Relaxed surfaces of TaCo (R-3m)

Miller indices refer to the conventional cell with roughly a = 4.9 Å, c = 51.8 Å. A slab's termination, or an adsorbate's site, needn't be the most stable one. Unless it was free, the lattice is the bulk crystal's, which may come from another functional.

A (0001) slab with H added as an adsorbate (39 Co, 1 H and 39 Ta atoms, net moment 2.7 μB), relaxed in r2SCAN with the first 39 atoms held:
79
Lattice="7.23 4.3187 0 -7.23 4.3187 0 0 0 30.7016" pbc="T T F"
Co -2.41 2.158 6.438
Co 2.41 2.158 6.438
Co -6.027 4.315 6.427
Co -3.613 4.315 6.427
Co -1.207 4.315 6.427
Co 1.207 4.315 6.427
Co 3.613 4.315 6.427
Co 6.027 4.315 6.427
Co 0 6.477 6.438
Ta 0 2.155 7.212
Ta -2.41 6.474 7.212
Ta 2.41 6.474 7.212
Ta -2.41 3.58 8.625
Ta 2.41 3.58 8.625
Ta -4.82 5.05 8.599
Ta 0 5.05 8.599
Ta 4.82 5.05 8.599
Ta 0 7.899 8.625
Ta 0 2.14 9.895
Ta -2.41 6.458 9.895
Ta 2.41 6.458 9.895
Co -2.41 2.127 10.946
Co 2.41 2.127 10.946
Co -5.993 4.337 10.924
Co -3.647 4.337 10.924
Co -1.173 4.337 10.924
Co 1.173 4.337 10.924
Co 3.647 4.337 10.924
Co 5.993 4.337 10.924
Co 0 6.446 10.946
Ta 0 2.159 12.651
Ta -2.41 6.477 12.651
Ta 2.41 6.477 12.651
Ta -2.41 3.6 12.995
Ta 2.41 3.6 12.995
Ta 0 7.918 12.995
Ta -4.82 5.041 13.338
Ta 0 5.041 13.338
Ta 4.82 5.041 13.338
Co 0 0.748 15.039
Co -2.41 5.065 15.042
Co 2.41 5.067 15.039
Co -3.645 2.859 15.062
Co -1.175 2.859 15.062
Co 1.176 2.859 15.063
Co 3.644 2.858 15.062
Co -1.234 7.177 15.062
Co 1.234 7.178 15.063
Ta -4.823 5.046 16.095
Ta 0.003 5.046 16.095
Ta 4.82 5.05 16.091
Ta 0.001 2.153 17.412
Ta -2.41 3.593 17.403
Ta 2.41 3.593 17.411
Ta -2.41 6.471 17.401
Ta 2.409 6.472 17.412
Ta 0 7.912 17.411
Ta -4.816 5.035 18.673
Ta -0.004 5.035 18.673
Ta 4.82 5.032 18.663
Co -0.001 0.736 19.831
Co -3.617 2.875 19.791
Co -1.203 2.875 19.791
Co 1.205 2.879 19.797
Co 3.624 2.875 19.764
Co -2.41 5.073 19.834
Co 2.411 5.055 19.831
Co -1.214 7.193 19.764
Co 1.205 7.197 19.797
Ta -4.857 5.084 21.299
Ta 0.037 5.084 21.299
Ta 4.82 5.09 21.3
Co 0.007 2.241 21.784
Co -2.41 6.564 21.809
Co 2.403 6.56 21.784
Ta -2.41 3.627 21.852
Ta 2.434 3.584 21.866
Ta -0.024 7.903 21.866
H 4.82 3.655 22.73

A (0001) slab with S added as an adsorbate (39 Co, 1 S and 39 Ta atoms, net moment 2.2 μB), relaxed in r2SCAN with the first 39 atoms held:
79
Lattice="7.23 4.3187 0 -7.23 4.3187 0 0 0 30.7016" pbc="T T F"
Co -2.41 2.158 6.438
Co 2.41 2.158 6.438
Co -6.027 4.315 6.427
Co -3.613 4.315 6.427
Co -1.207 4.315 6.427
Co 1.207 4.315 6.427
Co 3.613 4.315 6.427
Co 6.027 4.315 6.427
Co 0 6.477 6.438
Ta 0 2.155 7.212
Ta -2.41 6.474 7.212
Ta 2.41 6.474 7.212
Ta -2.41 3.58 8.625
Ta 2.41 3.58 8.625
Ta -4.82 5.05 8.599
Ta 0 5.05 8.599
Ta 4.82 5.05 8.599
Ta 0 7.899 8.625
Ta 0 2.14 9.895
Ta -2.41 6.458 9.895
Ta 2.41 6.458 9.895
Co -2.41 2.127 10.946
Co 2.41 2.127 10.946
Co -5.993 4.337 10.924
Co -3.647 4.337 10.924
Co -1.173 4.337 10.924
Co 1.173 4.337 10.924
Co 3.647 4.337 10.924
Co 5.993 4.337 10.924
Co 0 6.446 10.946
Ta 0 2.159 12.651
Ta -2.41 6.477 12.651
Ta 2.41 6.477 12.651
Ta -2.41 3.6 12.995
Ta 2.41 3.6 12.995
Ta 0 7.918 12.995
Ta -4.82 5.041 13.338
Ta 0 5.041 13.338
Ta 4.82 5.041 13.338
Co 0.002 0.753 15.042
Co -2.41 5.068 15.043
Co 2.408 5.071 15.042
Co -3.646 2.858 15.065
Co -1.174 2.858 15.064
Co 1.171 2.864 15.07
Co 3.643 2.865 15.061
Co -1.233 7.184 15.061
Co 1.239 7.183 15.07
Ta -4.833 5.052 16.089
Ta 0.012 5.052 16.089
Ta 4.82 5.057 16.093
Ta 0.002 2.156 17.438
Ta -2.41 3.592 17.382
Ta 2.412 3.605 17.406
Ta -2.41 6.475 17.363
Ta 2.407 6.474 17.439
Ta -0.002 7.923 17.406
Ta 4.82 5.032 18.683
Ta -4.803 5.052 18.665
Ta -0.018 5.052 18.665
Co -2.41 5.071 19.701
Co -3.622 2.897 19.79
Co -1.199 2.896 19.79
Co 1.207 2.892 19.789
Co 3.65 2.878 19.755
Co -1.241 7.197 19.755
Co 1.203 7.211 19.789
Co -0.028 0.731 19.854
Co 2.437 5.049 19.854
Ta -5.022 5.06 21.275
Ta 0.203 5.062 21.276
Ta 4.819 5.29 21.326
Co 0.038 2.307 21.778
Ta -2.409 3.82 21.847
Co -2.41 6.223 21.775
Co 2.372 6.623 21.778
Ta 2.629 3.48 21.915
Ta -0.219 7.801 21.915
S 4.82 3.635 23.219

A (0001) slab with S added as an adsorbate (39 Co, 1 S and 39 Ta atoms, net moment 3 μB), relaxed in r2SCAN with the first 39 atoms held:
79
Lattice="7.23 4.3187 0 -7.23 4.3187 0 0 0 30.7016" pbc="T T F"
Co -2.41 2.158 6.438
Co 2.41 2.158 6.438
Co -6.027 4.315 6.427
Co -3.613 4.315 6.427
Co -1.207 4.315 6.427
Co 1.207 4.315 6.427
Co 3.613 4.315 6.427
Co 6.027 4.315 6.427
Co 0 6.477 6.438
Ta 0 2.155 7.212
Ta -2.41 6.474 7.212
Ta 2.41 6.474 7.212
Ta -2.41 3.58 8.625
Ta 2.41 3.58 8.625
Ta -4.82 5.05 8.599
Ta 0 5.05 8.599
Ta 4.82 5.05 8.599
Ta 0 7.899 8.625
Ta 0 2.14 9.895
Ta -2.41 6.458 9.895
Ta 2.41 6.458 9.895
Co -2.41 2.127 10.946
Co 2.41 2.127 10.946
Co -5.993 4.337 10.924
Co -3.647 4.337 10.924
Co -1.173 4.337 10.924
Co 1.173 4.337 10.924
Co 3.647 4.337 10.924
Co 5.993 4.337 10.924
Co 0 6.446 10.946
Ta 0 2.159 12.651
Ta -2.41 6.477 12.651
Ta 2.41 6.477 12.651
Ta -2.41 3.6 12.995
Ta 2.41 3.6 12.995
Ta 0 7.918 12.995
Ta -4.82 5.041 13.338
Ta 0 5.041 13.338
Ta 4.82 5.041 13.338
Co 0.001 0.748 15.04
Co -2.412 5.073 15.039
Co 2.411 5.07 15.044
Co -3.652 2.864 15.064
Co -1.175 2.864 15.062
Co 1.179 2.864 15.062
Co 3.648 2.864 15.069
Co -1.235 7.179 15.067
Co 1.234 7.178 15.066
Ta 4.81 5.047 16.088
Ta -4.812 5.052 16.092
Ta 0.005 5.058 16.091
Ta 0 2.16 17.363
Ta -2.422 3.605 17.379
Ta 2.416 3.593 17.415
Ta -2.408 6.478 17.442
Ta 2.407 6.47 17.436
Ta 0.006 7.916 17.391
Ta -4.845 5.05 18.679
Ta 0.007 5.026 18.674
Ta 4.849 5.046 18.665
Co -1.197 2.881 19.665
Co 0 0.767 19.782
Co -3.616 2.875 19.79
Co 1.175 2.859 19.772
Co 3.618 2.872 19.832
Co -2.383 5.049 19.813
Co 2.405 5.029 19.826
Co -1.184 7.207 19.777
Co 1.209 7.217 19.823
Ta 4.62 4.926 21.271
Ta -4.59 5.044 21.313
Ta 0.061 5.193 21.309
Co -0.21 2.263 21.743
Co 2.435 6.522 21.769
Co -2.266 6.576 21.775
Ta -2.25 3.491 21.855
Ta 0.034 8.166 21.901
Ta 2.143 3.42 21.956
S 1.183 1.393 23.244

A (0001) slab with CO added as an adsorbate (1 C, 39 Co, 1 O and 39 Ta atoms, net moment 2.1 μB), relaxed in r2SCAN with the first 39 atoms held:
80
Lattice="7.23 4.3187 0 -7.23 4.3187 0 0 0 30.7016" pbc="T T F"
Co -2.41 2.158 6.438
Co 2.41 2.158 6.438
Co -6.027 4.315 6.427
Co -3.613 4.315 6.427
Co -1.207 4.315 6.427
Co 1.207 4.315 6.427
Co 3.613 4.315 6.427
Co 6.027 4.315 6.427
Co 0 6.477 6.438
Ta 0 2.155 7.212
Ta -2.41 6.474 7.212
Ta 2.41 6.474 7.212
Ta -2.41 3.58 8.625
Ta 2.41 3.58 8.625
Ta -4.82 5.05 8.599
Ta 0 5.05 8.599
Ta 4.82 5.05 8.599
Ta 0 7.899 8.625
Ta 0 2.14 9.895
Ta -2.41 6.458 9.895
Ta 2.41 6.458 9.895
Co -2.41 2.127 10.946
Co 2.41 2.127 10.946
Co -5.993 4.337 10.924
Co -3.647 4.337 10.924
Co -1.173 4.337 10.924
Co 1.173 4.337 10.924
Co 3.647 4.337 10.924
Co 5.993 4.337 10.924
Co 0 6.446 10.946
Ta 0 2.159 12.651
Ta -2.41 6.477 12.651
Ta 2.41 6.477 12.651
Ta -2.41 3.6 12.995
Ta 2.41 3.6 12.995
Ta 0 7.918 12.995
Ta -4.82 5.041 13.338
Ta 0 5.041 13.338
Ta 4.82 5.041 13.338
Co -0.001 0.754 15.042
Co -2.411 5.072 15.039
Co 2.408 5.07 15.04
Co -3.644 2.868 15.061
Co -1.172 2.865 15.068
Co 1.174 2.858 15.064
Co 3.645 2.859 15.064
Co -1.241 7.185 15.069
Co 1.231 7.186 15.062
Ta -4.822 5.059 16.095
Ta -0.017 5.052 16.085
Ta 4.83 5.055 16.083
Ta 0.001 2.155 17.443
Ta -2.412 3.61 17.407
Ta 2.409 3.59 17.38
Ta -2.415 6.472 17.436
Ta 2.411 6.48 17.352
Ta 0.001 7.931 17.402
Ta -4.807 5.027 18.718
Ta 0.008 5.058 18.656
Ta 4.801 5.051 18.663
Co -3.637 2.847 19.736
Co 2.405 5.055 19.68
Co 1.225 7.179 19.708
Co -1.205 2.89 19.763
Co 1.195 2.906 19.792
Co 3.616 2.898 19.785
Co -1.209 7.217 19.759
Co 0.033 0.743 19.868
Co -2.453 5.057 19.92
Ta -0.153 5.009 21.26
Ta 4.985 5.049 21.299
Ta -4.949 5.405 21.422
Co 2.392 6.294 21.72
Co -0.094 2.307 21.792
Co -2.301 6.738 21.787
Ta -2.622 3.514 21.9
Ta 2.414 3.88 21.859
Ta 0.195 7.809 21.898
C -5.004 3.542 22.664
O -4.045 4.358 23.195

A (0001) slab with CO added as an adsorbate (1 C, 39 Co, 1 O and 39 Ta atoms, net moment 3.5 μB), relaxed in r2SCAN with the first 39 atoms held:
80
Lattice="7.23 4.3187 0 -7.23 4.3187 0 0 0 30.7016" pbc="T T F"
Co -2.41 2.158 6.438
Co 2.41 2.158 6.438
Co -6.027 4.315 6.427
Co -3.613 4.315 6.427
Co -1.207 4.315 6.427
Co 1.207 4.315 6.427
Co 3.613 4.315 6.427
Co 6.027 4.315 6.427
Co 0 6.477 6.438
Ta 0 2.155 7.212
Ta -2.41 6.474 7.212
Ta 2.41 6.474 7.212
Ta -2.41 3.58 8.625
Ta 2.41 3.58 8.625
Ta -4.82 5.05 8.599
Ta 0 5.05 8.599
Ta 4.82 5.05 8.599
Ta 0 7.899 8.625
Ta 0 2.14 9.895
Ta -2.41 6.458 9.895
Ta 2.41 6.458 9.895
Co -2.41 2.127 10.946
Co 2.41 2.127 10.946
Co -5.993 4.337 10.924
Co -3.647 4.337 10.924
Co -1.173 4.337 10.924
Co 1.173 4.337 10.924
Co 3.647 4.337 10.924
Co 5.993 4.337 10.924
Co 0 6.446 10.946
Ta 0 2.159 12.651
Ta -2.41 6.477 12.651
Ta 2.41 6.477 12.651
Ta -2.41 3.6 12.995
Ta 2.41 3.6 12.995
Ta 0 7.918 12.995
Ta -4.82 5.041 13.338
Ta 0 5.041 13.338
Ta 4.82 5.041 13.338
Co 0 0.747 15.041
Co -2.41 5.068 15.044
Co 2.411 5.072 15.041
Co -3.647 2.862 15.068
Co -1.18 2.863 15.062
Co 1.176 2.863 15.061
Co 3.649 2.863 15.063
Co -1.235 7.178 15.064
Co 1.235 7.177 15.067
Ta -4.806 5.042 16.086
Ta -0.001 5.055 16.091
Ta 4.809 5.052 16.09
Ta -0.003 2.157 17.352
Ta -2.415 3.588 17.424
Ta 2.422 3.607 17.381
Ta -2.41 6.473 17.426
Ta 2.411 6.477 17.443
Ta -0.009 7.914 17.388
Ta -4.84 5.042 18.662
Ta -0.015 5.036 18.681
Ta 4.844 5.057 18.699
Co 1.211 2.88 19.647
Co 0.015 0.765 19.733
Co -1.159 2.874 19.754
Co 3.614 2.868 19.787
Co -2.401 5.035 19.799
Co 2.385 5.04 19.827
Co -1.219 7.22 19.813
Co 1.183 7.201 19.764
Co -3.608 2.859 19.867
Ta -4.63 4.934 21.271
Ta 0.013 5.168 21.338
Ta 4.523 5.009 21.396
Co 0.215 2.218 21.714
Co -2.411 6.485 21.765
Co 2.199 6.581 21.769
Ta -2.165 3.466 21.948
Ta 2.257 3.45 21.872
Ta -0.068 8.173 21.89
C -1.015 1.306 22.723
O -2.139 1.819 23.276

A (0001) slab with F added as an adsorbate (39 Co, 1 F and 39 Ta atoms, net moment 3.2 μB), relaxed in r2SCAN with the first 39 atoms held:
79
Lattice="7.23 4.3187 0 -7.23 4.3187 0 0 0 30.7016" pbc="T T F"
Co -2.41 2.158 6.438
Co 2.41 2.158 6.438
Co -6.027 4.315 6.427
Co -3.613 4.315 6.427
Co -1.207 4.315 6.427
Co 1.207 4.315 6.427
Co 3.613 4.315 6.427
Co 6.027 4.315 6.427
Co 0 6.477 6.438
Ta 0 2.155 7.212
Ta -2.41 6.474 7.212
Ta 2.41 6.474 7.212
Ta -2.41 3.58 8.625
Ta 2.41 3.58 8.625
Ta -4.82 5.05 8.599
Ta 0 5.05 8.599
Ta 4.82 5.05 8.599
Ta 0 7.899 8.625
Ta 0 2.14 9.895
Ta -2.41 6.458 9.895
Ta 2.41 6.458 9.895
Co -2.41 2.127 10.946
Co 2.41 2.127 10.946
Co -5.993 4.337 10.924
Co -3.647 4.337 10.924
Co -1.173 4.337 10.924
Co 1.173 4.337 10.924
Co 3.647 4.337 10.924
Co 5.993 4.337 10.924
Co 0 6.446 10.946
Ta 0 2.159 12.651
Ta -2.41 6.477 12.651
Ta 2.41 6.477 12.651
Ta -2.41 3.6 12.995
Ta 2.41 3.6 12.995
Ta 0 7.918 12.995
Ta -4.82 5.041 13.338
Ta 0 5.041 13.338
Ta 4.82 5.041 13.338
Co -0.002 0.752 15.038
Co -2.411 5.072 15.039
Co 2.412 5.072 15.042
Co -3.646 2.863 15.067
Co -1.179 2.863 15.063
Co 1.176 2.866 15.066
Co 3.648 2.868 15.064
Co -1.236 7.184 15.063
Co 1.238 7.182 15.066
Ta -4.814 5.057 16.088
Ta 0.004 5.058 16.087
Ta 4.814 5.056 16.101
Ta -0.004 2.163 17.379
Ta -2.415 3.6 17.405
Ta 2.417 3.606 17.407
Ta -2.409 6.48 17.411
Ta 2.412 6.476 17.432
Ta -0.001 7.926 17.388
Ta -0.002 5.028 18.662
Ta 4.82 5.037 18.717
Ta -4.838 5.07 18.664
Co 1.183 2.873 19.732
Co -1.195 7.211 19.747
Co -0.021 0.759 19.792
Co -3.61 2.88 19.795
Co -1.202 2.873 19.755
Co 3.633 2.888 19.844
Co -2.408 5.05 19.777
Co 1.203 7.215 19.754
Co 2.422 5.055 19.89
Ta -4.717 5.016 21.279
Ta 0.046 5.157 21.286
Ta 4.713 5.142 21.43
Co -0.002 2.225 21.749
Co -2.239 6.472 21.748
Co 2.336 6.766 21.786
Ta -0.015 8.071 21.841
Ta 2.269 3.48 21.913
Ta -2.256 3.622 21.878
F 3.589 4.473 23.141

A (0001) slab with F added as an adsorbate (39 Co, 1 F and 39 Ta atoms, net moment 4.2 μB), relaxed in r2SCAN with the first 39 atoms held:
79
Lattice="7.23 4.3187 0 -7.23 4.3187 0 0 0 30.7016" pbc="T T F"
Co -2.41 2.158 6.438
Co 2.41 2.158 6.438
Co -6.027 4.315 6.427
Co -3.613 4.315 6.427
Co -1.207 4.315 6.427
Co 1.207 4.315 6.427
Co 3.613 4.315 6.427
Co 6.027 4.315 6.427
Co 0 6.477 6.438
Ta 0 2.155 7.212
Ta -2.41 6.474 7.212
Ta 2.41 6.474 7.212
Ta -2.41 3.58 8.625
Ta 2.41 3.58 8.625
Ta -4.82 5.05 8.599
Ta 0 5.05 8.599
Ta 4.82 5.05 8.599
Ta 0 7.899 8.625
Ta 0 2.14 9.895
Ta -2.41 6.458 9.895
Ta 2.41 6.458 9.895
Co -2.41 2.127 10.946
Co 2.41 2.127 10.946
Co -5.993 4.337 10.924
Co -3.647 4.337 10.924
Co -1.173 4.337 10.924
Co 1.173 4.337 10.924
Co 3.647 4.337 10.924
Co 5.993 4.337 10.924
Co 0 6.446 10.946
Ta 0 2.159 12.651
Ta -2.41 6.477 12.651
Ta 2.41 6.477 12.651
Ta -2.41 3.6 12.995
Ta 2.41 3.6 12.995
Ta 0 7.918 12.995
Ta -4.82 5.041 13.338
Ta 0 5.041 13.338
Ta 4.82 5.041 13.338
Co 0.001 0.754 15.036
Co -2.411 5.072 15.036
Co 2.41 5.07 15.044
Co -3.647 2.862 15.061
Co -1.174 2.863 15.064
Co 1.175 2.865 15.067
Co 3.645 2.865 15.067
Co -1.236 7.182 15.064
Co 1.237 7.181 15.061
Ta -4.82 5.053 16.095
Ta -0.001 5.056 16.093
Ta 4.822 5.057 16.093
Ta 0.013 2.163 17.421
Ta -2.406 3.599 17.393
Ta 2.41 3.608 17.405
Ta -2.423 6.481 17.418
Ta 2.41 6.47 17.418
Ta -0.003 7.918 17.393
Ta -4.819 5.008 18.667
Ta -0.026 5.058 18.665
Ta 4.844 5.055 18.666
Co 0.009 0.744 19.812
Co -3.613 2.882 19.782
Co -1.194 2.892 19.773
Co 1.222 2.89 19.788
Co 3.599 2.891 19.786
Co 2.41 5.046 19.833
Co -2.419 5.064 19.812
Co -1.216 7.21 19.769
Co 1.203 7.2 19.782
Ta 0.19 4.987 21.258
Ta 4.641 4.999 21.263
Ta -4.826 5.253 21.255
Co 0 2.249 21.769
Ta -2.396 3.628 21.801
Co -2.413 6.57 21.767
Co 2.413 6.552 21.762
Ta -0.018 7.937 21.8
Ta 2.419 3.568 22.356
F 2.414 3.587 24.222

A (10-11) slab (39 Co and 39 Ta atoms, net moment 9.6 μB), relaxed in r2SCAN with the first 26 atoms held:
78
Lattice="4.82 0 0 -2.41 17.5231 0 0 0 27.3913" pbc="T T F"
Ta 2.41 0.414 11.749
Ta 0 13.581 12.154
Ta 0 8.962 12.512
Ta 0 6.224 12.622
Co 2.41 7.32 12.581
Co -1.237 15.946 12.681
Co 1.237 15.946 12.681
Ta 0 3.639 12.905
Co 2.41 2.594 13.018
Co -1.195 11.283 13.089
Co 1.195 11.283 13.089
Ta 0 0.894 13.15
Ta 2.41 13.668 13.604
Co 2.41 9.382 13.898
Ta 2.41 5.097 14.193
Ta 2.41 0.348 14.646
Co 1.195 7.481 14.708
Co 3.625 7.481 14.708
Co 2.41 16.171 14.778
Ta 0 15.126 14.892
Co 1.237 2.818 15.115
Co 3.583 2.818 15.115
Co 2.41 11.445 15.216
Ta 0 12.54 15.175
Ta 0 9.803 15.285
Ta 0 5.184 15.643
Ta 2.41 17.512 7.447
Ta 2.41 13.238 8.084
Co 0 6.915 8.306
Ta 2.41 8.656 8.443
Co -1.17 15.545 8.368
Co 1.17 15.545 8.368
Ta 2.41 5.889 8.474
Co 0 2.059 8.69
Ta 2.41 3.19 8.735
Ta 2.41 0.413 8.811
Co -1.191 10.994 8.806
Co 1.191 10.994 8.806
Ta 0 13.326 9.363
Co 0 9.033 9.572
Ta 0 4.683 9.765
Ta 2.41 17.488 10.273
Co 1.198 7.085 10.432
Co 3.622 7.085 10.432
Co 0 15.771 10.489
Ta 2.41 14.73 10.628
Co 1.174 2.422 10.802
Co 3.646 2.422 10.802
Ta 2.41 12.138 10.873
Co 0 11.021 10.958
Ta 2.41 9.392 11.058
Ta 2.41 4.79 11.325
Ta 0 0.83 16.066
Ta 2.41 13.98 16.461
Ta 2.41 9.365 16.739
Co 0 7.746 16.845
Ta 2.41 6.617 16.916
Co -1.16 16.359 16.999
Co 1.16 16.359 16.999
Ta 2.41 4.019 17.157
Co 0 2.982 17.321
Co -1.201 11.684 17.364
Co 1.201 11.684 17.364
Ta 2.41 1.259 17.56
Ta 0 14.061 18.025
Co 0 9.748 18.219
Ta 0 5.417 18.443
Ta 0 0.89 19.008
Co 1.184 7.792 18.991
Co 3.636 7.792 18.991
Ta 2.41 15.591 18.997
Co 0 16.893 19.12
Ta 2.41 10.136 19.348
Ta 2.41 12.912 19.345
Co 1.24 3.27 19.398
Co 3.58 3.27 19.398
Co 0 11.87 19.494
Ta 2.41 5.624 19.72

A (01-15) slab (39 Co and 39 Ta atoms, net moment 9.3 μB), relaxed in r2SCAN with the first 26 atoms held:
78
Lattice="4.82 0 0 2.41 18.7791 0 0 0 26.0489" pbc="T T F"
Ta 2.41 8.44 11.502
Ta 4.82 12.163 11.461
Ta 2.41 16.436 11.63
Co 1.195 0.128 11.851
Co 3.625 0.128 11.851
Co 4.82 9.421 11.881
Co 2.41 2.189 12.001
Co 2.41 13.735 12.122
Co 1.195 4.249 12.152
Co 3.625 4.249 12.152
Ta 4.82 6.72 12.373
Ta 2.41 10.993 12.541
Ta 4.82 14.716 12.5
Ta 4.82 1.928 13.426
Ta 4.82 17.145 13.432
Ta 2.41 6.134 13.701
Co 1.237 8.582 13.924
Co 3.583 8.582 13.924
Co 2.41 18.137 13.897
Ta 4.82 10.778 14.007
Co 2.41 3.419 14.117
Co 3.583 12.975 14.089
Co 6.057 12.975 14.089
Ta 2.41 15.423 14.313
Ta 2.41 0.849 14.588
Ta 4.82 4.412 14.582
Ta 2.41 13.827 7.564
Ta 4.82 9.891 7.778
Co 2.41 11.118 7.818
Ta 4.82 18.11 7.793
Co 1.179 1.651 7.916
Co 3.641 1.651 7.916
Co 4.82 15.264 7.96
Co 4.82 3.752 8.211
Co 1.2 5.936 8.239
Co 3.62 5.936 8.239
Ta 2.41 8.35 8.468
Ta 4.82 12.643 8.527
Ta 2.41 16.276 8.564
Ta 2.41 3.467 9.293
Ta 2.41 18.678 9.484
Ta 4.82 7.727 9.741
Co 2.41 0.929 9.901
Co 3.647 10.195 9.915
Co 5.993 10.195 9.915
Ta 2.41 12.373 10.007
Co 3.647 14.562 10.048
Co 5.993 14.562 10.048
Co 4.82 5.015 10.175
Ta 4.82 16.995 10.295
Ta 2.41 5.984 10.549
Ta 4.82 2.416 10.577
Ta 4.82 6.884 15.531
Ta 2.41 10.492 15.544
Ta 4.82 14.873 15.665
Co 3.625 17.313 15.858
Co 6.015 17.313 15.858
Co 4.82 0.608 15.956
Co 2.41 7.903 15.965
Co 4.82 12.145 16.097
Co 1.219 2.664 16.151
Co 3.601 2.664 16.151
Ta 2.41 5.124 16.328
Ta 2.41 13.138 16.416
Ta 4.82 9.425 16.742
Ta 2.41 0.378 17.367
Ta 2.41 15.553 17.378
Ta 4.82 4.491 17.635
Co 1.171 6.841 17.88
Co 3.649 6.841 17.88
Co 3.596 11.355 18.041
Co 6.044 11.355 18.041
Co 4.82 16.54 17.953
Co 4.82 1.79 18.106
Ta 4.82 13.658 18.13
Ta 2.41 9.078 18.171
Ta 2.41 18.084 18.254
Ta 2.41 2.994 18.367
